Relaxed surfaces of Tb2CrSbO7 (Imma)

Miller indices refer to the conventional cell with roughly a = 7.3 Å, b = 7.4 Å, c = 10.3 Å. A slab's termination, or an adsorbate's site, needn't be the most stable one. Unless it was free, the lattice is the bulk crystal's, which may come from another functional.

A (101) slab (4 Cr, 28 O, 4 Sb and 8 Tb atoms, net moment 12 μB), relaxed in r2SCAN+U with the first 22 atoms held:
44
Lattice="7.2169 0 0 -3.5566 6.2797 0 0 0 27.1404" pbc="T T F"
O 5.406 1.384 10.202
O -0.266 4.034 10.202
O 3.967 3.997 10.187
Cr 0.019 2.092 10.658
Sb 3.628 2.092 10.658
Sb -1.759 5.232 10.658
Tb 1.85 5.232 10.658
O 0.305 0.15 11.114
O 3.288 0.187 11.13
O 1.85 2.8 11.114
O -0.248 2.248 12.645
O 3.943 2.237 12.595
O -1.729 4.886 12.595
O 1.832 5.242 12.85
Tb 0 0 13.598
Tb 3.608 0 13.598
Cr -1.778 3.14 13.598
Tb 1.83 3.14 13.598
O 1.829 1.037 14.347
O 5.39 1.393 14.601
O -0.283 4.043 14.601
O 3.909 4.032 14.551
O 3.484 0.133 6.938
O 1.88 2.957 6.859
O -1.766 3.152 6.995
Tb 3.596 3.988 7.721
Tb 0.068 4.178 7.663
Tb 5.298 1.126 7.83
Cr 1.953 1.172 7.753
O 1.987 5.289 8.482
O 0.292 1.814 8.626
O 3.351 1.968 8.747
O -1.842 5.647 8.716
O 0.172 6.21 15.789
O 1.855 3.432 16.072
O 3.418 6.114 16.077
Cr 3.74 4.129 16.413
Tb 1.781 1.065 16.533
Sb 5.348 0.924 16.551
Sb 0.105 4.311 16.551
O 3.95 2.224 17.037
O -0.296 2.276 17.037
O -1.715 4.888 17.035
O 1.327 5.533 17.772

A (101) slab with OH added as an adsorbate (4 Cr, 1 H, 29 O, 4 Sb and 8 Tb atoms, net moment 11 μB), relaxed in r2SCAN+U with the first 11 atoms held:
46
Lattice="7.2169 0 0 -3.5566 6.2797 0 0 0 27.1404" pbc="T T F"
O 1.327 5.533 6.864
O 3.95 2.224 7.598
O -0.296 2.276 7.598
O -1.715 4.888 7.6
Sb 5.348 0.924 8.084
Tb 1.781 1.065 8.102
Sb 0.105 4.311 8.084
Cr 3.74 4.129 8.222
O 1.855 3.432 8.564
O 3.418 6.114 8.559
O 0.172 6.21 8.847
O 5.445 1.385 10.027
O -0.249 4.006 10.031
O 3.933 4.027 10.087
O 1.75 1.077 10.249
Tb 7.156 0.058 11.043
Cr -1.752 3.127 11.026
Tb 1.75 3.157 11.033
Tb 3.541 0.012 11.078
O 1.797 5.254 11.786
O 3.937 2.234 12.032
O -0.262 2.259 12.01
O -1.722 4.879 12.07
O 0.276 0.158 13.488
O 1.828 2.807 13.512
O 3.276 0.195 13.556
Cr 0.012 2.082 13.974
Sb 3.61 2.11 13.962
Tb 1.847 5.233 13.996
Sb -1.785 5.254 14.018
O 5.393 1.411 14.453
O -0.298 4.017 14.482
O 3.947 4.004 14.459
O 0.324 1.843 15.937
O 3.296 1.977 15.899
O -1.876 5.653 15.922
O 1.853 5.229 16.164
Tb 5.367 1.089 16.84
Tb 0.065 3.995 16.849
Cr 1.901 1.181 17.018
Tb 3.661 4.175 16.975
O 5.437 3.124 17.624
O 3.256 0.249 17.738
O 1.843 2.848 17.807
O 0.158 0.123 18.013
H 0.278 0.221 18.963

A (101) slab with O added as an adsorbate (4 Cr, 29 O, 4 Sb and 8 Tb atoms, net moment 10 μB), relaxed in r2SCAN+U with the first 11 atoms held:
45
Lattice="7.2169 0 0 -3.5566 6.2797 0 0 0 27.1404" pbc="T T F"
O 1.327 5.533 6.864
O 3.95 2.224 7.598
O -0.296 2.276 7.598
O -1.715 4.888 7.6
Sb 5.348 0.924 8.084
Tb 1.781 1.065 8.102
Sb 0.105 4.311 8.084
Cr 3.74 4.129 8.222
O 1.855 3.432 8.564
O 3.418 6.114 8.559
O 0.172 6.21 8.847
O 5.438 1.379 10.031
O -0.246 4.002 10.026
O 3.933 4.017 10.086
O 1.757 1.082 10.247
Tb 7.174 0.044 11.029
Cr -1.746 3.121 11.026
Tb 1.767 3.156 11.036
Tb 3.571 0.041 11.084
O 1.819 5.247 11.79
O -0.247 2.248 11.987
O -1.714 4.88 12.041
O 3.951 2.238 12.069
O 0.297 0.155 13.48
O 3.298 0.181 13.549
O 1.837 2.799 13.513
Cr 0.024 2.078 13.927
Sb 3.608 2.098 14.024
Sb -1.77 5.242 13.978
Tb 1.859 5.229 13.995
O 5.423 1.398 14.429
O -0.282 4.007 14.433
O 3.944 4.022 14.462
O 0.317 1.885 15.892
O 3.331 1.959 15.95
O -1.815 5.601 15.894
O 1.833 5.236 16.201
Tb 5.563 1.129 16.796
Tb 0.059 4.001 16.774
Tb 3.768 4.311 16.973
Cr 1.724 1.095 17.198
O -1.739 3.139 17.607
O 0.254 0.191 17.848
O 2.985 0.23 17.833
O 1.692 2.703 17.856

A (101) slab with O2H added as an adsorbate (4 Cr, 1 H, 30 O, 4 Sb and 8 Tb atoms, net moment 11 μB), relaxed in r2SCAN+U with the first 11 atoms held:
47
Lattice="7.2169 0 0 -3.5566 6.2797 0 0 0 27.1404" pbc="T T F"
O 1.327 5.533 6.864
O 3.95 2.224 7.598
O -0.296 2.276 7.598
O -1.715 4.888 7.6
Sb 5.348 0.924 8.084
Tb 1.781 1.065 8.102
Sb 0.105 4.311 8.084
Cr 3.74 4.129 8.222
O 1.855 3.432 8.564
O 3.418 6.114 8.559
O 0.172 6.21 8.847
O 5.445 1.384 10.027
O -0.248 4.005 10.031
O 3.932 4.028 10.087
O 1.75 1.078 10.25
Tb 7.158 0.051 11.039
Cr -1.754 3.128 11.024
Tb 1.746 3.157 11.037
Tb 3.544 0.015 11.08
O 1.798 5.254 11.795
O 3.936 2.236 12.028
O -0.267 2.255 12.009
O -1.723 4.882 12.063
O 0.276 0.157 13.489
O 1.822 2.801 13.512
O 3.275 0.199 13.554
Cr 0.006 2.075 13.964
Sb 3.607 2.118 13.959
Sb -1.782 5.25 14.012
Tb 1.862 5.247 14.006
O 3.936 4.013 14.441
O 5.385 1.417 14.463
O -0.292 4.007 14.458
O 0.317 1.831 15.934
O 3.29 1.983 15.898
O -1.836 5.639 15.914
O 1.824 5.258 16.186
Tb 0.043 3.971 16.805
Tb 5.209 1.099 16.87
Cr 1.855 1.258 17
Tb 3.669 4.272 17.05
O 5.422 3.124 17.586
O 3.139 0.267 17.823
O 1.841 2.905 17.778
O 0.233 0.321 17.924
O -2.895 5.633 18.947
H -1.92 5.788 18.924

A (101) slab (4 Cr, 28 O, 4 Sb and 8 Tb atoms, net moment 12 μB), relaxed in r2SCAN+U with the first 11 atoms held:
44
Lattice="7.2169 0 0 -3.5566 6.2797 0 0 0 27.1404" pbc="T T F"
O 1.327 5.533 6.864
O 3.95 2.224 7.598
O -0.296 2.276 7.598
O -1.715 4.888 7.6
Sb 5.348 0.924 8.084
Tb 1.781 1.065 8.102
Sb 0.105 4.311 8.084
Cr 3.74 4.129 8.222
O 1.855 3.432 8.564
O 3.418 6.114 8.559
O 0.172 6.21 8.847
O 5.459 1.389 10.022
O -0.249 4.01 10.034
O 3.941 4.038 10.085
O 1.742 1.07 10.251
Cr -1.751 3.127 11.021
Tb 1.745 3.155 11.026
Tb 7.144 0.073 11.064
Tb -0.042 6.247 11.075
O 1.792 5.25 11.797
O 3.909 2.221 11.967
O -0.266 2.267 12.03
O -1.726 4.865 12.096
O 0.284 0.165 13.512
O 1.82 2.801 13.524
O 3.263 0.193 13.562
Sb 3.616 2.11 13.876
Cr 0.003 2.081 14.027
Tb 1.833 5.219 14.014
Sb -1.792 5.251 14.056
O 5.378 1.414 14.396
O 3.943 3.983 14.417
O -0.288 4.043 14.545
O 3.315 1.971 15.825
O 0.26 1.804 16.021
O -1.933 5.642 15.976
O 1.976 5.292 16.173
Tb 5.258 1.136 16.773
Cr 1.94 1.18 16.875
Tb 3.575 3.965 16.902
Tb 0.051 4.166 17
O 5.428 3.142 17.649
O 3.459 0.142 17.678
O 1.859 2.948 17.779

A (101) slab with OH added as an adsorbate (4 Cr, 1 H, 29 O, 4 Sb and 8 Tb atoms, net moment 11 μB), relaxed in r2SCAN+U with the first 14 atoms held:
46
Lattice="7.2169 0 0 -3.5566 6.2797 0 0 0 27.1404" pbc="T T F"
O 3.484 0.133 6.944
O 1.88 2.957 6.864
O -1.766 3.152 7
Tb 3.596 3.988 7.727
Tb 0.068 4.178 7.668
Tb 5.298 1.126 7.835
Cr 1.953 1.172 7.758
O 1.987 5.289 8.487
O 0.292 1.814 8.631
O -1.842 5.647 8.721
O 3.351 1.968 8.753
O 5.406 1.384 10.207
O -0.266 4.034 10.207
O 3.967 3.997 10.192
Cr 0.028 2.071 10.629
Sb -1.768 5.25 10.625
Tb 1.859 5.213 10.642
Sb 3.649 2.111 10.729
O 0.302 0.158 11.147
O 3.291 0.2 11.08
O 1.854 2.788 11.099
O -0.23 2.259 12.614
O -1.723 4.885 12.584
O 3.943 2.235 12.652
O 1.835 5.239 12.862
Tb -0.015 6.259 13.534
Tb -0.037 0.08 13.593
Cr -1.723 3.127 13.646
Tb 1.767 3.145 13.634
O 1.773 1.069 14.443
O 5.534 1.398 14.604
O -0.208 3.968 14.597
O 4.042 3.984 14.665
O 0.277 6.166 15.688
O 1.894 3.495 16.085
O 3.401 6.078 16.116
Sb 5.374 0.925 16.535
Sb 0.135 4.314 16.547
Tb 1.826 1.046 16.604
Cr 3.754 4.14 16.554
O 3.959 2.174 16.953
O -0.257 2.282 17.036
O -1.656 4.928 16.955
O 1.145 5.649 17.839
O 3.335 4.36 18.276
H 2.48 4.877 18.323

A (101) slab with O added as an adsorbate (4 Cr, 29 O, 4 Sb and 8 Tb atoms, net moment 12 μB), relaxed in r2SCAN+U with the first 14 atoms held:
45
Lattice="7.2169 0 0 -3.5566 6.2797 0 0 0 27.1404" pbc="T T F"
O 3.484 0.133 6.944
O 1.88 2.957 6.864
O -1.766 3.152 7
Tb 3.596 3.988 7.727
Tb 0.068 4.178 7.668
Tb 5.298 1.126 7.835
Cr 1.953 1.172 7.758
O 1.987 5.289 8.487
O 0.292 1.814 8.631
O -1.842 5.647 8.721
O 3.351 1.968 8.753
O 5.406 1.384 10.207
O -0.266 4.034 10.207
O 3.967 3.997 10.192
Cr 0.026 2.071 10.628
Tb 1.853 5.216 10.646
Sb -1.764 5.254 10.625
Sb 3.646 2.105 10.727
O 3.301 0.194 11.109
O 1.851 2.78 11.096
O 0.3 0.159 11.151
O 3.937 2.231 12.647
O -0.233 2.263 12.621
O -1.711 4.894 12.575
O 1.825 5.239 12.867
Tb 7.184 0.056 13.588
Cr -1.743 3.144 13.595
Tb 1.772 3.14 13.619
Tb 0.012 6.256 13.611
O 1.783 1.049 14.457
O 3.94 4.083 14.515
O 5.47 1.424 14.61
O -0.27 4.024 14.59
O 0.317 6.145 15.878
O 1.839 3.451 15.995
O 3.356 6.127 16.159
Cr 3.69 4.168 16.365
Sb 0.069 4.237 16.54
Tb 1.831 1.048 16.609
Sb 5.391 1.062 16.56
O 3.925 2.303 16.928
O -1.729 4.906 16.963
O -0.262 2.296 17.054
O 1.239 4.928 18.093
O 4.814 0.078 18.278

A (101) slab with O added as an adsorbate (4 Cr, 29 O, 4 Sb and 8 Tb atoms, net moment 10 μB), relaxed in r2SCAN+U with the first 14 atoms held:
45
Lattice="7.2169 0 0 -3.5566 6.2797 0 0 0 27.1404" pbc="T T F"
O 3.484 0.133 6.944
O 1.88 2.957 6.864
O -1.766 3.152 7
Tb 3.596 3.988 7.727
Tb 0.068 4.178 7.668
Tb 5.298 1.126 7.835
Cr 1.953 1.172 7.758
O 1.987 5.289 8.487
O 0.292 1.814 8.631
O -1.842 5.647 8.721
O 3.351 1.968 8.753
O 5.406 1.384 10.207
O -0.266 4.034 10.207
O 3.967 3.997 10.192
Cr 0.028 2.072 10.631
Sb -1.769 5.249 10.624
Tb 1.858 5.212 10.641
Sb 3.65 2.111 10.73
O 0.302 0.157 11.147
O 3.289 0.2 11.079
O 1.855 2.788 11.101
O -0.231 2.259 12.616
O -1.725 4.882 12.586
O 3.947 2.234 12.653
O 1.833 5.243 12.859
Tb -0.021 6.253 13.528
Tb -0.038 0.084 13.587
Cr -1.719 3.125 13.649
Tb 1.789 3.153 13.638
O 1.768 1.074 14.434
O 5.539 1.394 14.615
O -0.199 3.97 14.604
O 4.018 3.986 14.688
O 0.251 6.182 15.681
O 1.902 3.491 16.082
O 3.408 6.074 16.107
Sb 5.369 0.912 16.542
Tb 1.824 1.053 16.586
Cr 3.745 4.152 16.605
Sb 0.144 4.323 16.552
O -1.669 4.917 16.947
O 3.964 2.192 16.952
O -0.255 2.284 17.04
O 1.117 5.665 17.825
O 3.307 4.379 18.11

A (101) slab with O2H added as an adsorbate (4 Cr, 1 H, 30 O, 4 Sb and 8 Tb atoms, net moment 11 μB), relaxed in r2SCAN+U with the first 14 atoms held:
47
Lattice="7.2169 0 0 -3.5566 6.2797 0 0 0 27.1404" pbc="T T F"
O 3.484 0.133 6.944
O 1.88 2.957 6.864
O -1.766 3.152 7
Tb 3.596 3.988 7.727
Tb 0.068 4.178 7.668
Tb 5.298 1.126 7.835
Cr 1.953 1.172 7.758
O 1.987 5.289 8.487
O 0.292 1.814 8.631
O -1.842 5.647 8.721
O 3.351 1.968 8.753
O 5.406 1.384 10.207
O -0.266 4.034 10.207
O 3.967 3.997 10.192
Cr 0.027 2.072 10.631
Sb -1.768 5.249 10.625
Tb 1.863 5.216 10.643
Sb 3.65 2.11 10.732
O 0.302 0.157 11.149
O 3.299 0.194 11.085
O 1.854 2.781 11.106
O -0.237 2.261 12.615
O -1.722 4.881 12.584
O 3.944 2.232 12.657
O 1.83 5.237 12.864
Tb -0.031 6.251 13.525
Tb 7.167 0.075 13.6
Cr -1.72 3.128 13.648
Tb 1.76 3.149 13.629
O 1.75 1.08 14.432
O 5.54 1.411 14.628
O -0.211 3.972 14.608
O 4.022 4.014 14.651
O 0.245 6.188 15.679
O 1.891 3.5 16.093
O 3.387 6.077 16.125
Cr 3.753 4.13 16.52
Sb 5.352 0.91 16.551
Tb 1.803 1.054 16.584
Sb 0.135 4.33 16.56
O 3.941 2.187 16.965
O -1.674 4.919 16.954
O -0.258 2.287 17.089
O 1.122 5.651 17.836
O 3.385 4.405 18.358
O 4.286 3.784 19.214
H 3.979 4.125 20.069

A (101) slab with O2H added as an adsorbate (4 Cr, 1 H, 30 O, 4 Sb and 8 Tb atoms, net moment 13 μB), relaxed in r2SCAN+U with the first 14 atoms held:
47
Lattice="7.2169 0 0 -3.5566 6.2797 0 0 0 27.1404" pbc="T T F"
O 3.484 0.133 6.944
O 1.88 2.957 6.864
O -1.766 3.152 7
Tb 3.596 3.988 7.727
Tb 0.068 4.178 7.668
Tb 5.298 1.126 7.835
Cr 1.953 1.172 7.758
O 1.987 5.289 8.487
O 0.292 1.814 8.631
O -1.842 5.647 8.721
O 3.351 1.968 8.753
O 5.406 1.384 10.207
O -0.266 4.034 10.207
O 3.967 3.997 10.192
Cr 0.026 2.074 10.637
Tb 1.854 5.212 10.644
Sb -1.768 5.25 10.624
Sb 3.65 2.108 10.73
O 0.3 0.157 11.15
O 3.295 0.194 11.088
O 1.857 2.784 11.113
O -0.239 2.261 12.62
O -1.717 4.887 12.583
O 3.956 2.22 12.652
O 1.819 5.252 12.863
Tb -0.035 6.254 13.544
Tb -0.049 0.087 13.579
Cr -1.725 3.136 13.637
Tb 1.81 3.168 13.653
O 1.744 1.088 14.434
O -0.211 4 14.624
O 3.95 4.019 14.576
O 5.516 1.426 14.653
O 0.214 6.233 15.727
O 1.884 3.467 16.126
O 3.413 6.097 16.118
Cr 3.751 4.165 16.476
Sb 5.368 0.91 16.564
Tb 1.754 1.044 16.585
Sb 0.139 4.338 16.569
O -1.665 4.928 17.004
O 3.986 2.2 17.13
O -0.281 2.279 17.103
O 1.219 5.614 17.818
H 4.002 2.699 18.559
O 3.506 4.467 18.584
O 3.834 3.405 19.303

A (101) slab with O2H added as an adsorbate (4 Cr, 1 H, 30 O, 4 Sb and 8 Tb atoms, net moment 11 μB), relaxed in r2SCAN+U with the first 14 atoms held:
47
Lattice="7.2169 0 0 -3.5566 6.2797 0 0 0 27.1404" pbc="T T F"
O 3.484 0.133 6.944
O 1.88 2.957 6.864
O -1.766 3.152 7
Tb 3.596 3.988 7.727
Tb 0.068 4.178 7.668
Tb 5.298 1.126 7.835
Cr 1.953 1.172 7.758
O 1.987 5.289 8.487
O 0.292 1.814 8.631
O -1.842 5.647 8.721
O 3.351 1.968 8.753
O 5.406 1.384 10.207
O -0.266 4.034 10.207
O 3.967 3.997 10.192
Cr 0.027 2.073 10.635
Sb -1.769 5.25 10.623
Tb 1.851 5.209 10.641
Sb 3.65 2.11 10.73
O 3.287 0.201 11.08
O 1.857 2.789 11.11
O 0.3 0.156 11.15
O -0.235 2.26 12.619
O -1.718 4.885 12.581
O 3.956 2.224 12.652
O 1.82 5.252 12.859
Tb -0.028 6.253 13.538
Tb -0.043 0.086 13.572
Cr -1.719 3.133 13.641
Tb 1.811 3.163 13.653
O 1.756 1.074 14.432
O 5.53 1.413 14.644
O -0.195 3.99 14.613
O 3.97 4.015 14.603
O 0.234 6.219 15.708
O 1.892 3.449 16.131
O 3.42 6.087 16.149
Cr 3.744 4.151 16.507
Sb 5.372 0.903 16.559
Tb 1.766 1.021 16.583
Sb 0.144 4.326 16.562
O -1.652 4.92 16.983
O 3.994 2.189 17.124
O -0.28 2.278 17.068
O 1.189 5.615 17.809
O 3.466 4.447 18.466
H 4.064 2.722 18.579
O 3.869 3.459 19.267

A (101) slab (4 Cr, 28 O, 4 Sb and 8 Tb atoms, net moment 12 μB), relaxed in r2SCAN+U with the first 14 atoms held:
44
Lattice="7.2169 0 0 -3.5566 6.2797 0 0 0 27.1404" pbc="T T F"
O 3.484 0.133 6.944
O 1.88 2.957 6.864
O -1.766 3.152 7
Tb 3.596 3.988 7.727
Tb 0.068 4.178 7.668
Tb 5.298 1.126 7.835
Cr 1.953 1.172 7.758
O 1.987 5.289 8.487
O 0.292 1.814 8.631
O -1.842 5.647 8.721
O 3.351 1.968 8.753
O 5.406 1.384 10.207
O -0.266 4.034 10.207
O 3.967 3.997 10.192
Cr 0.026 2.071 10.63
Tb 1.852 5.216 10.642
Sb -1.768 5.25 10.625
Sb 3.649 2.111 10.729
O 3.287 0.202 11.084
O 1.854 2.789 11.107
O 0.301 0.157 11.153
O 3.955 2.226 12.648
O -0.235 2.262 12.62
O -1.709 4.881 12.58
O 1.814 5.252 12.859
Tb 7.171 0.076 13.588
Cr -1.718 3.126 13.63
Tb 1.767 3.156 13.631
Tb -0.02 6.266 13.555
O 1.759 1.077 14.427
O 5.51 1.399 14.635
O -0.218 3.988 14.626
O 3.958 4.036 14.555
O 0.22 6.2 15.741
O 1.892 3.453 16.106
O 3.431 6.099 16.141
Cr 3.779 4.125 16.412
Sb 5.369 0.914 16.569
Tb 1.794 1.063 16.582
Sb 0.141 4.319 16.579
O 3.978 2.215 17.039
O -1.679 4.895 17.034
O -0.26 2.285 17.074
O 1.276 5.569 17.81
